Relaxed point defects in Ge2In2O7 (Fd-3m)

Each is one defect in a periodic cell, named by the atoms that it adds and removes. Nearby atoms may have rearranged, and its site needn't be the most stable one. Unless it was free, the lattice is the bulk crystal's, which may come from another functional.

Ge in place of one In atom (Ge17In15O56, charge -1), loosely relaxed in r2SCAN:
88
Lattice="0 9.7381 0 -9.7381 0 0 0 0 9.7381" pbc="T T T"
Ge -0.001 -0.001 -0.001
Ge -7.304 2.434 0.001
Ge -4.87 4.868 -0.001
In -0.001 4.868 -0.001
O -6.085 3.65 0.753
O -1.218 8.521 0.772
O -6.537 1.22 1.219
O -3.655 1.222 1.222
O -0.772 1.216 1.217
O -8.517 3.202 1.221
O -3.648 4.098 1.211
O -8.516 6.084 1.222
O -5.64 6.087 1.212
O -1.646 6.084 1.207
O -3.654 8.09 1.208
O -8.523 8.967 1.216
O -1.208 3.652 1.645
O -6.086 8.529 1.644
Ge -7.304 0.002 2.434
In -2.441 0.001 2.44
Ge -9.735 2.435 2.435
In -4.86 2.449 2.446
In -7.288 4.881 2.449
Ge -2.43 4.868 2.43
Ge -4.871 7.306 2.43
In 0 7.298 2.438
O -8.516 1.222 3.202
O -3.615 6.122 3.15
O -6.132 3.605 3.602
O -3.152 3.612 3.613
O -1.213 5.64 3.649
O -6.126 6.587 3.615
O -4.098 8.524 3.648
O -6.084 0.755 3.65
O -1.208 1.644 3.653
O -8.984 3.654 3.652
O -8.093 8.529 3.652
O -1.223 8.515 3.652
O -3.647 1.209 4.098
O -8.528 6.091 4.098
Ge -4.869 -0.001 4.868
In 0.001 0.001 4.869
Ge -2.432 2.43 4.869
In -7.284 2.454 4.884
Ge -4.859 4.876 4.85
Ge -0.001 4.869 4.868
Ge -7.309 7.308 4.87
In -2.449 7.288 4.857
O -1.212 3.647 5.638
O -6.092 8.529 5.637
O -8.514 1.225 6.084
O -5.639 1.212 6.088
O -1.646 1.207 6.084
O -3.612 3.15 6.125
O -8.529 4.101 6.089
O -6.59 6.128 6.128
O -3.607 6.131 6.127
O -0.757 6.084 6.085
O -8.533 8.094 6.084
O -3.655 8.981 6.086
O -1.223 8.516 6.536
O -6.133 3.606 6.592
In -7.298 0.001 7.297
Ge -4.871 2.432 7.306
In -0.001 2.441 7.297
Ge -7.308 4.867 7.306
In -2.454 4.854 7.284
In -4.885 7.285 7.282
Ge -0.004 7.303 7.304
Ge -2.436 9.735 7.303
O -3.655 1.208 8.091
O -8.532 6.084 8.092
O -1.218 0.771 8.522
O -6.085 1.642 8.53
O -4.1 3.648 8.526
O -8.097 3.654 8.531
O -1.225 3.653 8.514
O -6.092 5.639 8.528
O -1.223 6.534 8.517
O -8.968 8.522 8.521
O -6.086 8.513 8.512
O -3.205 8.517 8.518
O -8.523 1.216 8.966
O -3.655 6.085 8.981
In -2.441 2.438 9.736
In -7.3 7.297 9.736
Ge -2.436 7.303 9.735
In -4.869 9.736 9.736

In in place of one O atom (Ge16In17O55, charge +1), loosely relaxed in r2SCAN:
88
Lattice="0 9.7381 0 -9.7381 0 0 0 0 9.7381" pbc="T T T"
In -4.89 0.068 0.025
Ge -4.802 4.914 0.011
Ge -7.3 2.449 0.051
O -1.202 8.561 0.664
O -6.017 3.67 0.847
O -0.856 1.246 1.1
O -1.571 6.155 1.124
O -3.601 8.158 1.132
O -8.513 8.868 1.062
O -3.694 1.329 1.242
O -3.53 4.237 1.222
O -8.419 6.053 1.232
O -6.657 1.199 1.344
O -5.472 6.119 1.268
O -8.434 3.084 1.448
O -1.162 3.71 1.577
O -6.054 8.476 1.56
In -0.032 7.321 2.302
In -2.447 9.727 2.333
Ge -0.212 2.372 2.429
Ge -2.269 4.997 2.406
Ge -4.735 7.41 2.412
Ge -7.374 9.458 2.392
In -4.521 2.831 2.516
In -6.974 5.149 2.487
O -8.792 0.905 3.061
In -7.204 2.391 3.099
O -3.448 6.257 3.163
O -1.482 1.585 3.545
O -8.136 8.184 3.497
O -0.991 5.707 3.554
O -1.211 8.534 3.572
O -4.039 8.693 3.569
O -6.319 0.414 3.72
O -2.963 3.807 3.682
O -5.92 6.693 3.692
O -9.286 3.373 3.81
O -3.937 1.467 4.158
O -8.223 5.731 4.196
In -0.037 0.001 4.832
In -4.807 4.916 4.753
In -2.383 7.357 4.848
Ge -4.937 0.03 4.856
Ge -2.491 2.465 4.898
Ge -9.709 4.8 4.873
Ge -7.271 7.225 4.887
In -7.237 2.595 5.55
O -1.273 3.677 5.716
O -6.076 8.476 5.685
O -1.713 1.219 6.02
O -3.617 6.126 6.041
O -0.718 6.106 6.002
O -8.538 8.043 5.974
O -3.654 9.026 6.007
O -3.705 3.244 6.114
O -8.627 1.134 6.191
O -5.668 1.171 6.239
O -6.493 6.064 6.152
O -8.599 4.095 6.314
O -1.226 8.535 6.454
O -6.059 3.703 6.817
Ge -2.451 0.003 7.242
Ge -0.002 7.33 7.227
In -0.135 2.395 7.308
In -2.415 4.904 7.27
In -4.842 7.336 7.266
In -7.326 9.633 7.265
Ge -4.822 2.432 7.409
Ge -7.303 4.951 7.444
O -3.616 1.222 8.099
O -8.505 6.188 8.1
O -1.212 0.777 8.43
O -1.206 6.563 8.432
O -3.204 8.523 8.43
O -8.979 8.606 8.382
O -1.208 3.7 8.531
O -6.054 8.552 8.518
O -4.042 3.652 8.596
O -6.076 5.714 8.626
O -6.038 1.686 8.66
O -8.045 3.786 8.74
O -3.618 6.107 8.922
O -8.537 1.302 8.979
Ge -9.735 0.03 9.643
Ge -2.406 7.349 9.635
In -2.427 2.453 9.7
In -9.7 4.913 9.727
In -7.283 7.313 9.689

In in place of one O atom (Ge16In17O55, charge +3), loosely relaxed in r2SCAN:
88
Lattice="0 9.7381 0 -9.7381 0 0 0 0 9.7381" pbc="T T T"
Ge -0.221 0.045 0.046
In -0.072 4.948 0.046
In -2.388 2.518 0.091
In -7.028 0.176 0.182
O -5.947 3.362 0.726
O -1.421 8.589 0.815
O -3.87 7.899 1.017
O -3.63 1.211 1.209
O -3.593 4.064 1.235
O -5.671 5.867 1.249
O -0.836 1.293 1.292
O -8.427 3.275 1.308
O -8.555 6.107 1.268
O -1.675 6.126 1.271
O -8.714 9.111 1.384
O -1.151 3.725 1.705
O -6.381 8.265 1.737
Ge -4.92 7.223 2.409
In -2.392 0.091 2.516
Ge -9.709 2.489 2.488
In -4.76 2.477 2.476
Ge -2.415 4.893 2.472
In -0.057 7.308 2.459
In -7.367 4.909 2.567
Ge -7.407 9.624 2.696
O -3.675 6.072 3.192
O -8.43 1.309 3.278
O -5.948 0.727 3.363
O -4.074 8.537 3.473
O -6.074 3.636 3.635
O -1.153 1.708 3.722
O -8.988 3.708 3.707
O -3.168 3.659 3.657
O -1.231 5.688 3.7
O -6.097 6.49 3.686
O -1.214 8.552 3.683
O -8.19 8.531 3.838
O -3.593 1.236 4.063
O -8.528 6.11 4.156
Ge -4.802 9.725 4.725
In -4.842 4.849 4.847
In -2.419 7.286 4.848
In -0.071 0.049 4.946
Ge -2.415 2.475 4.891
In -7.367 2.566 4.908
Ge -0.025 4.933 4.931
Ge -7.298 7.268 4.92
O -6.015 8.519 5.504
O -1.231 3.702 5.686
O -5.668 1.248 5.867
O -3.582 8.924 5.94
O -3.615 6.05 6.049
O -8.553 1.269 6.109
O -1.673 1.273 6.123
O -3.675 3.195 6.069
O -8.529 4.156 6.109
O -6.472 6.134 6.135
O -0.741 6.156 6.153
O -8.41 8.093 6.207
O -6.098 3.684 6.49
O -1.118 8.608 6.564
In -7.147 9.701 6.952
Ge -4.919 2.411 7.221
In -4.818 7.241 7.243
Ge -2.449 9.729 7.215
In -0.057 2.461 7.307
In -2.419 4.848 7.287
Ge -7.299 4.917 7.267
Ge -9.684 7.382 7.383
O -3.867 1.02 7.895
O -8.414 6.202 8.093
O -6.377 1.736 8.267
O -3.141 8.37 8.367
O -4.072 3.475 8.535
O -8.19 3.833 8.529
O -6.018 5.501 8.52
O -6.098 8.473 8.473
O -1.419 0.816 8.588
O -1.214 3.684 8.55
O -1.123 6.563 8.604
O -8.989 8.647 8.655
O -3.586 5.944 8.922
O -8.709 1.377 9.11
Ge -7.405 2.693 9.623
In -4.396 9.58 9.575
Ge -4.803 4.725 9.725
In -7.15 6.951 9.699
Ge -2.451 7.218 9.728

In in place of one O atom (Ge16In17O55, charge +5), loosely relaxed in r2SCAN:
88
Lattice="0 9.7381 0 -9.7381 0 0 0 0 9.7381" pbc="T T T"
Ge -0.399 0.092 0.09
In -2.437 2.527 0.123
In -0.076 4.945 0.087
O -6.006 3.44 0.812
O -1.503 8.596 0.839
O -3.911 7.866 0.949
O -3.737 1.199 1.199
O -5.627 5.929 1.203
O -8.515 6.148 1.248
O -0.955 1.331 1.332
O -8.443 3.267 1.345
O -3.601 4.081 1.278
O -1.675 6.149 1.283
O -6.3 8.802 1.424
O -8.807 9.209 1.435
O -1.144 3.758 1.726
Ge -4.825 7.225 2.388
In -2.438 0.119 2.526
In -4.749 2.512 2.512
Ge -0.001 2.507 2.51
Ge -2.394 4.915 2.493
In -0.05 7.324 2.457
In -7.365 4.904 2.56
Ge -7.422 9.682 2.686
O -3.667 6.09 3.234
O -8.44 1.344 3.263
O -6.003 0.809 3.433
O -4.1 8.615 3.371
O -6.185 6.655 3.47
O -8.982 3.713 3.717
O -6.054 3.696 3.697
O -3.142 3.683 3.684
O -1.212 5.706 3.716
O -1.205 8.581 3.673
O -1.144 1.722 3.761
O -8.148 8.551 3.825
O -3.601 1.277 4.081
O -8.518 6.111 4.138
Ge -4.771 9.723 4.699
In -4.752 4.848 4.847
In -0.075 0.082 4.946
Ge -2.394 2.491 4.916
In -7.367 2.56 4.906
Ge -9.735 4.927 4.928
Ge -7.271 7.243 4.868
In -2.309 7.294 4.899
O -5.932 8.438 5.458
O -1.213 3.714 5.708
O -5.632 1.206 5.924
O -3.528 8.915 5.872
O -6.4 5.996 5.994
O -8.518 1.249 6.148
O -3.668 3.234 6.091
O -8.518 4.139 6.114
O -3.545 6.051 6.051
O -1.677 1.283 6.15
O -0.694 6.155 6.156
O -8.354 8.059 6.206
O -1.092 8.602 6.555
O -6.188 3.471 6.66
In -7.052 9.639 6.8
Ge -4.828 2.388 7.226
Ge -7.271 4.872 7.244
In -4.774 7.22 7.217
Ge -2.457 9.704 7.207
In -0.051 2.458 7.324
In -2.31 4.898 7.295
Ge -9.663 7.373 7.371
O -3.918 0.945 7.863
O -8.346 6.218 8.053
O -3.164 8.346 8.347
O -5.929 5.462 8.437
O -6.094 8.408 8.404
O -1.508 0.84 8.599
O -4.1 3.37 8.616
O -1.205 3.674 8.582
O -8.148 3.836 8.557
O -1.087 6.555 8.605
O -9.145 8.677 8.667
O -6.3 1.433 8.806
O -3.523 5.871 8.915
O -8.81 1.443 9.207
In -7.049 6.805 9.641
In -7.478 9.58 9.573
In -4.531 9.579 9.58
Ge -7.423 2.692 9.682
Ge -4.769 4.701 9.723
Ge -2.453 7.207 9.704

In in place of one O atom (Ge16In17O55, charge -1), loosely relaxed in r2SCAN:
88
Lattice="0 9.7381 0 -9.7381 0 0 0 0 9.7381" pbc="T T T"
In -0.002 4.864 0.04
In -7.32 7.312 0.032
O -6.02 3.578 0.442
O -1.256 8.552 0.715
O -6.576 1.083 1.121
O -3.525 4.134 1.142
O -1.571 6.118 1.122
O -8.56 8.875 1.119
O -3.679 1.236 1.189
O -0.784 1.222 1.185
O -3.662 8.078 1.191
O -8.404 3.071 1.304
O -5.504 5.943 1.341
O -8.41 5.97 1.298
O -1.105 3.668 1.571
O -6.11 8.399 1.566
In -7.014 4.556 2.179
Ge -2.289 4.895 2.332
Ge -7.331 9.592 2.326
In -2.458 0.015 2.396
Ge -0.003 2.396 2.432
In -4.961 2.509 2.409
In -9.691 7.252 2.406
Ge -4.835 7.303 2.443
O -8.589 1.037 3.107
O -3.459 6.163 3.125
O -6.094 0.486 3.565
O -1.226 1.585 3.635
O -2.917 3.658 3.577
O -1.077 5.692 3.565
O -8.14 8.393 3.564
O -4.023 8.538 3.638
O -1.207 8.509 3.577
O -9.144 3.572 3.706
O -6.01 6.741 3.724
O -3.679 1.252 4.073
O -8.327 5.903 4.242
In -7.27 1.972 4.553
In -4.367 4.833 4.582
Ge -2.412 2.399 4.861
Ge -0.037 4.858 4.878
Ge -7.297 7.365 4.882
In -2.402 7.389 4.877
Ge -4.839 9.731 4.858
In -0.078 9.706 4.87
In -6.795 4.417 4.992
O -1.244 3.667 5.674
O -6.126 8.59 5.681
O -5.605 1.255 6.027
O -0.785 6.141 6.026
O -8.597 8.096 6.019
O -8.58 1.157 6.068
O -1.678 1.214 6.074
O -3.638 3.183 6.06
O -3.573 6.157 6.094
O -3.671 8.983 6.082
O -8.622 4.255 6.289
O -6.692 6.229 6.314
O -1.267 8.55 6.51
O -6.151 3.742 6.987
In -7.329 0.001 7.298
Ge -2.476 0.032 7.296
In -9.717 2.48 7.259
Ge -4.891 2.464 7.287
In -2.427 4.891 7.311
In -4.914 7.289 7.268
Ge -0.047 7.34 7.278
Ge -7.378 4.95 7.604
O -3.688 1.241 8.05
O -8.612 6.165 8.247
O -1.297 6.589 8.433
O -9.03 8.593 8.429
O -1.271 0.804 8.501
O -6.127 1.566 8.451
O -4 3.681 8.475
O -1.204 3.671 8.504
O -6.115 8.514 8.502
O -3.25 8.563 8.504
O -8.199 3.687 8.674
O -6.13 5.768 8.697
O -8.581 1.232 8.922
O -3.671 6.136 8.935
In -4.882 0.007 9.695
Ge -0.055 0.009 9.681
Ge -7.313 2.347 9.685
In -2.448 2.445 9.697
Ge -4.786 4.874 9.704
Ge -2.45 7.348 9.686

In in place of one O atom (Ge16In17O55, charge -3), loosely relaxed in r2SCAN:
88
Lattice="0 9.7381 0 -9.7381 0 0 0 0 9.7381" pbc="T T T"
In -4.928 0.043 0.044
In -9.695 4.81 0.045
Ge -4.89 4.848 0.01
O -6.138 3.6 0.432
O -1.243 8.495 0.738
O -6.716 1.104 1.086
O -8.634 3.022 1.086
O -3.616 1.2 1.218
O -0.849 1.167 1.19
O -3.622 4.176 1.229
O -8.537 6.122 1.218
O -5.561 6.115 1.229
O -1.632 6.1 1.179
O -3.639 8.106 1.178
O -8.571 8.889 1.19
O -1.254 3.644 1.568
O -6.094 8.484 1.568
Ge -0.128 2.403 2.401
Ge -2.375 4.933 2.413
In -0.04 7.304 2.422
Ge -4.805 7.363 2.413
Ge -7.335 9.609 2.401
In -2.434 9.698 2.422
In -6.97 2.768 2.622
In -4.439 2.627 2.7
In -7.11 5.299 2.7
O -8.573 1.164 3.028
O -3.583 6.155 3.158
O -6.126 0.451 3.629
O -9.286 3.612 3.63
O -1.178 5.728 3.627
O -4.01 8.56 3.627
O -1.232 1.557 3.654
O -2.831 3.668 3.686
O -6.07 6.907 3.686
O -8.181 8.506 3.654
O -1.213 8.525 3.667
O -3.581 1.197 4.194
O -8.541 6.157 4.194
In -9.68 0.058 4.809
In -4.963 4.775 4.762
Ge -2.348 2.405 4.95
Ge -0.005 4.863 4.856
In -2.449 7.289 4.87
Ge -7.333 7.39 4.95
Ge -4.875 9.733 4.856
In -7.045 2.693 5.216
O -1.159 3.627 5.74
O -6.111 8.579 5.74
O -5.542 1.245 6.09
O -1.602 1.168 6.117
O -8.486 1.252 6.071
O -8.493 4.196 6.09
O -3.66 6.078 6.089
O -0.783 6.071 6.079
O -8.57 8.136 6.116
O -3.667 8.955 6.079
O -3.55 3.141 6.178
O -6.597 6.188 6.178
O -1.262 8.476 6.533
O -6.067 3.671 6.899
In -0.015 2.427 7.279
In -2.453 4.853 7.301
In -4.885 7.285 7.301
Ge -0.049 7.293 7.304
In -7.311 9.723 7.279
Ge -2.446 9.689 7.304
Ge -4.798 2.412 7.362
Ge -7.326 4.94 7.362
O -3.643 1.167 8.111
O -8.571 6.095 8.111
O -1.252 0.72 8.521
O -6.096 1.549 8.461
O -8.189 3.642 8.461
O -1.212 3.644 8.525
O -1.259 6.508 8.493
O -9.018 8.487 8.521
O -6.094 8.526 8.525
O -3.23 8.479 8.493
O -4.013 3.619 8.575
O -6.119 5.725 8.575
O -8.573 1.165 8.852
O -3.673 6.065 8.964
Ge -7.35 2.388 9.557
In -2.444 2.417 9.713
In -7.321 7.294 9.713
Ge -2.452 7.286 9.7
Ge -0.036 9.702 9.713

In in place of one O atom (Ge16In17O55, charge +2, atomic moments summing to 0.8 μB), loosely relaxed in r2SCAN:
88
Lattice="0 9.7381 0 -9.7381 0 0 0 0 9.7381" pbc="T T T"
In -4.886 0.048 0.019
Ge -7.305 2.441 0.023
Ge -4.803 4.912 0.015
O -1.205 8.558 0.671
O -6.024 3.659 0.859
O -0.842 1.243 1.104
O -1.584 6.147 1.136
O -3.609 8.145 1.139
O -8.518 8.882 1.075
O -3.671 1.293 1.213
O -3.542 4.225 1.233
O -8.444 6.07 1.215
O -6.654 1.192 1.319
O -5.476 6.106 1.283
O -8.454 3.084 1.41
O -1.177 3.703 1.615
O -6.06 8.466 1.591
In -0.04 7.322 2.305
In -2.437 9.711 2.327
Ge -0.199 2.369 2.431
Ge -2.293 4.996 2.419
Ge -4.735 7.393 2.422
Ge -7.372 9.476 2.399
In -4.498 2.76 2.466
In -7.018 5.181 2.458
In -7.17 2.449 3.028
O -8.764 0.936 3.077
O -3.444 6.264 3.186
O -1.487 1.621 3.537
O -8.106 8.186 3.497
O -0.993 5.676 3.56
O -1.208 8.536 3.578
O -4.064 8.696 3.569
O -6.331 0.502 3.729
O -3.083 3.835 3.712
O -5.894 6.599 3.725
O -9.187 3.36 3.817
O -3.93 1.462 4.153
O -8.231 5.747 4.194
In -0.037 9.733 4.837
Ge -4.94 0.037 4.854
Ge -2.502 2.47 4.895
Ge -9.7 4.799 4.873
In -4.816 4.916 4.876
Ge -7.268 7.223 4.892
In -2.385 7.36 4.857
In -7.238 2.59 5.544
O -1.267 3.673 5.683
O -6.081 8.486 5.662
O -1.713 1.22 6.013
O -0.718 6.096 6.01
O -8.538 8.044 5.976
O -3.664 9.028 6.011
O -3.706 3.259 6.116
O -3.603 6.141 6.073
O -8.613 1.146 6.16
O -5.678 1.199 6.215
O -6.478 6.067 6.157
O -8.58 4.09 6.297
O -1.228 8.533 6.455
O -6.04 3.725 6.782
Ge -2.452 0.002 7.24
Ge -0.004 7.325 7.229
In -0.135 2.389 7.297
In -2.392 4.921 7.288
In -4.831 7.353 7.287
In -7.336 9.638 7.266
Ge -4.819 2.437 7.411
Ge -7.3 4.954 7.448
O -3.617 1.222 8.083
O -8.506 6.183 8.09
O -1.212 0.775 8.428
O -1.204 6.561 8.442
O -3.204 8.525 8.439
O -8.98 8.595 8.39
O -1.2 3.692 8.527
O -6.063 8.556 8.516
O -6.036 1.689 8.642
O -4.044 3.648 8.602
O -6.08 5.713 8.636
O -8.041 3.78 8.721
O -3.619 6.104 8.932
O -8.532 1.288 8.951
Ge -9.735 0.027 9.646
Ge -2.409 7.343 9.646
In -2.413 2.431 9.681
In -9.711 4.905 9.735
In -7.31 7.331 9.677

In in place of one O atom (Ge16In17O55, charge +4, atomic moments summing to 0.7 μB), loosely relaxed in r2SCAN:
88
Lattice="0 9.7381 0 -9.7381 0 0 0 0 9.7381" pbc="T T T"
Ge -0.323 0.072 0.072
In -2.42 2.517 0.112
In -0.072 4.942 0.085
O -5.972 3.367 0.767
O -1.475 8.598 0.823
O -3.897 7.854 0.951
O -3.717 1.181 1.182
O -5.651 5.872 1.229
O -0.911 1.317 1.318
O -8.444 3.286 1.339
O -3.6 4.06 1.265
O -8.535 6.134 1.268
O -1.673 6.139 1.286
O -8.788 9.169 1.439
O -6.348 8.44 1.59
O -1.157 3.748 1.73
Ge -4.902 7.244 2.376
In -2.42 0.113 2.516
Ge -9.732 2.509 2.51
In -4.765 2.49 2.49
Ge -2.418 4.913 2.49
In -0.053 7.317 2.468
In -7.377 4.911 2.574
Ge -7.423 9.668 2.68
O -3.683 6.098 3.2
O -8.444 1.337 3.288
O -5.97 0.766 3.365
O -4.087 8.587 3.393
O -6.142 6.565 3.582
O -1.157 1.729 3.75
O -8.993 3.724 3.726
O -6.073 3.667 3.667
O -3.171 3.686 3.686
O -1.232 5.703 3.718
O -1.207 8.576 3.68
O -8.149 8.56 3.847
O -3.6 1.265 4.06
O -8.535 6.128 4.156
Ge -4.779 9.723 4.695
In -4.811 4.849 4.846
In -0.069 0.084 4.943
Ge -2.419 2.492 4.913
In -7.378 2.574 4.912
Ge -0.019 4.943 4.942
Ge -7.279 7.261 4.894
In -2.369 7.287 4.859
O -5.945 8.469 5.486
O -1.233 3.72 5.702
O -5.652 1.23 5.87
O -3.519 8.922 5.869
O -3.582 6.046 6.044
O -8.535 1.269 6.135
O -1.673 1.289 6.14
O -3.684 3.203 6.097
O -8.538 4.157 6.129
O -6.432 6.055 6.054
O -0.721 6.172 6.169
O -8.354 8.08 6.222
O -6.145 3.581 6.567
O -1.063 8.628 6.576
In -7.076 9.682 6.86
Ge -4.902 2.378 7.244
In -4.803 7.222 7.226
Ge -2.44 9.71 7.199
In -0.054 2.47 7.316
Ge -7.28 4.896 7.261
In -2.365 4.864 7.286
Ge -9.648 7.392 7.39
O -3.9 0.951 7.852
O -8.351 6.228 8.076
O -3.14 8.325 8.325
O -6.35 1.592 8.441
O -6.073 8.45 8.448
O -5.946 5.487 8.469
O -1.479 0.822 8.601
O -4.089 3.392 8.588
O -1.208 3.681 8.575
O -8.151 3.853 8.564
O -1.063 6.575 8.626
O -9.007 8.691 8.691
O -3.519 5.87 8.92
O -8.788 1.441 9.168
In -4.439 9.546 9.545
Ge -7.424 2.682 9.668
Ge -4.779 4.695 9.722
In -7.077 6.861 9.681
Ge -2.439 7.2 9.709
In -7.297 9.713 9.711

In in place of one O atom (Ge16In17O55, charge -2, atomic moments summing to 0.8 μB), loosely relaxed in r2SCAN:
88
Lattice="0 9.7381 0 -9.7381 0 0 0 0 9.7381" pbc="T T T"
In -4.928 0.044 0.046
In -9.692 4.81 0.049
Ge -4.879 4.858 0.001
O -6.12 3.619 0.491
O -1.239 8.501 0.713
O -6.715 1.12 1.142
O -8.608 3.024 1.149
O -3.656 1.248 1.233
O -0.871 1.174 1.156
O -8.486 6.077 1.239
O -1.613 6.101 1.159
O -3.638 8.123 1.159
O -8.567 8.863 1.156
O -3.632 4.198 1.252
O -5.538 6.101 1.256
O -1.264 3.645 1.566
O -6.094 8.469 1.563
Ge -0.168 2.388 2.392
Ge -2.362 4.951 2.415
In -0.024 7.283 2.405
Ge -4.786 7.376 2.415
Ge -7.352 9.564 2.39
In -2.452 9.713 2.404
In -4.49 2.712 2.619
In -7.021 5.246 2.629
In -7.082 2.641 2.78
O -8.654 1.082 3.023
O -3.532 6.205 3.16
O -6.155 0.487 3.609
O -1.296 1.57 3.626
O -9.24 3.584 3.611
O -1.128 5.71 3.607
O -8.172 8.441 3.627
O -1.212 8.526 3.631
O -4.025 8.61 3.607
O -2.895 3.702 3.682
O -6.037 6.852 3.684
O -3.685 1.29 4.164
O -8.446 6.052 4.167
In -9.698 0.04 4.811
Ge -4.897 0.023 4.849
In -4.948 4.796 4.822
Ge -2.391 2.423 4.932
Ge -9.715 4.841 4.85
Ge -7.316 7.35 4.934
In -2.435 7.304 4.858
In -7.039 2.703 5.327
O -1.162 3.62 5.703
O -6.119 8.578 5.706
O -8.51 1.229 6.092
O -5.558 1.234 6.136
O -1.638 1.171 6.078
O -8.507 4.181 6.14
O -3.643 6.096 6.089
O -0.761 6.069 6.051
O -8.569 8.102 6.079
O -3.67 8.977 6.051
O -3.56 3.159 6.196
O -6.582 6.181 6.2
O -1.256 8.483 6.501
O -6.054 3.686 6.955
In -0.027 2.418 7.284
In -2.432 4.865 7.293
In -4.875 7.307 7.293
Ge -0.045 7.292 7.28
In -7.321 9.712 7.285
Ge -2.447 9.694 7.279
Ge -4.791 2.411 7.396
Ge -7.328 4.949 7.4
O -3.632 1.164 8.125
O -8.575 6.107 8.128
O -1.232 0.728 8.479
O -6.084 1.561 8.509
O -8.178 3.656 8.512
O -1.205 3.651 8.52
O -1.26 6.516 8.467
O -9.011 8.508 8.479
O -6.09 8.532 8.52
O -3.224 8.479 8.467
O -3.999 3.613 8.602
O -6.125 5.74 8.604
O -8.559 1.181 8.884
O -3.669 6.069 8.96
Ge -7.337 2.401 9.609
In -2.433 2.405 9.696
In -7.333 7.302 9.699
Ge -2.444 7.295 9.68
Ge -0.034 9.705 9.688

In in place of one Ge atom (Ge15In17O56, charge -1), loosely relaxed in r2SCAN:
88
Lattice="0 9.7381 0 -9.7381 0 0 0 0 9.7381" pbc="T T T"
In -9.737 0.001 0.002
In -4.871 0.001 0
In -2.444 2.443 0.002
Ge -4.871 4.87 0
In -0.001 4.867 0
Ge -2.44 7.297 0.036
O -6.095 3.649 0.786
O -1.296 8.434 0.961
O -6.586 1.189 1.187
O -3.698 1.215 1.215
O -8.555 3.151 1.185
O -3.663 4.084 1.221
O -8.524 6.041 1.214
O -1.702 6.023 1.187
O -5.654 6.08 1.22
O -3.707 8.039 1.193
O -0.964 1.296 1.304
O -8.436 8.776 1.3
O -1.193 3.709 1.701
O -6.023 8.551 1.702
In -4.894 2.421 2.422
Ge -0.037 2.439 2.441
In -7.317 4.844 2.421
Ge -2.44 4.868 2.439
In -9.736 7.294 2.443
Ge -4.869 7.299 2.44
Ge -7.297 9.703 2.44
In -2.447 9.734 2.44
O -8.55 1.188 3.151
O -3.655 6.083 3.214
O -6.091 0.786 3.647
O -8.953 3.648 3.645
O -6.089 3.65 3.65
O -1.187 1.701 3.717
O -3.214 3.654 3.655
O -1.22 5.654 3.658
O -6.084 6.524 3.654
O -8.037 8.549 3.712
O -4.084 8.516 3.663
O -1.215 8.524 3.695
O -3.659 1.219 4.085
O -8.517 6.079 4.085
In -7.317 2.422 4.844
Ge -4.868 0.001 4.87
In -0.001 0.001 4.868
Ge -2.44 2.44 4.87
In -4.869 4.869 4.869
Ge -0.001 4.87 4.868
Ge -7.298 7.299 4.869
In -2.421 7.317 4.895
O -1.223 3.664 5.654
O -6.076 8.517 5.654
O -8.524 1.215 6.042
O -1.7 1.193 6.03
O -8.547 8.04 6.027
O -5.655 1.221 6.078
O -3.656 3.214 6.083
O -8.519 4.085 6.077
O -6.524 6.083 6.083
O -3.65 6.089 6.089
O -0.785 6.095 6.088
O -3.646 8.954 6.093
O -6.084 3.655 6.525
O -1.187 8.554 6.587
Ge -2.44 0.037 7.3
Ge -4.87 2.44 7.299
In -0.004 2.442 7.294
Ge -7.3 4.869 7.298
In -2.422 4.895 7.318
Ge -9.703 7.299 7.298
In -4.844 7.318 7.317
In -7.297 9.736 7.295
O -3.713 1.19 8.038
O -8.55 6.027 8.036
O -1.301 0.962 8.442
O -8.778 8.437 8.44
O -6.027 1.702 8.55
O -8.039 3.713 8.549
O -4.086 3.661 8.518
O -1.216 3.695 8.524
O -6.079 5.654 8.517
O -1.19 6.584 8.547
O -6.043 8.524 8.524
O -3.153 8.551 8.553
O -8.439 1.3 8.774
O -3.649 6.093 8.953
Ge -7.3 2.441 9.702
In -7.296 7.294 9.737
